Relaxed crystal structures

Mn2Fe3Al3 (Immm), relaxed in r2SCAN:
{"group": "Immm", "cell": {"a": 3.715, "b": 3.845, "c": 14.693}, "sites": [["Mn", "4i", 0, 0, 0.2495], ["Fe", "2a", 0, 0, 0], ["Fe", "4j", 0.5, 0, 0.3786], ["Al", "2c", 0.5, 0.5, 0], ["Al", "4j", 0.5, 0, 0.1278]]}

Mn2Fe3In3 (Immm), relaxed in r2SCAN:
{"group": "Immm", "cell": {"a": 4.11, "b": 3.929, "c": 16.047}, "sites": [["Mn", "4i", 0, 0, 0.2452], ["Fe", "2a", 0, 0, 0], ["Fe", "4j", 0.5, 0, 0.379], ["In", "2c", 0.5, 0.5, 0], ["In", "4j", 0.5, 0, 0.1324]]}

Tc2Fe3Al3 (Immm), relaxed in r2SCAN:
{"group": "Immm", "cell": {"a": 4.127, "b": 4.223, "c": 12.109}, "sites": [["Tc", "4i", 0, 0, 0.2523], ["Fe", "2a", 0, 0, 0], ["Fe", "4j", 0.5, 0, 0.376], ["Al", "2c", 0.5, 0.5, 0], ["Al", "4j", 0.5, 0, 0.1267]]}

Tc2Fe3Ga3 (Immm), relaxed in r2SCAN:
{"group": "Immm", "cell": {"a": 3.799, "b": 3.833, "c": 14.604}, "sites": [["Tc", "4i", 0, 0, 0.2496], ["Fe", "2a", 0, 0, 0], ["Fe", "4j", 0.5, 0, 0.3769], ["Ga", "2c", 0.5, 0.5, 0], ["Ga", "4j", 0.5, 0, 0.1247]]}

Mn2Fe3Al3 (Immm), relaxed in r2SCAN:
{"group": "Immm", "cell": {"a": 3.846, "b": 3.592, "c": 15.21}, "sites": [["Mn", "4i", 0, 0, 0.2458], ["Fe", "2a", 0, 0, 0], ["Fe", "4j", 0.5, 0, 0.3822], ["Al", "2c", 0.5, 0.5, 0], ["Al", "4j", 0.5, 0, 0.128]]}
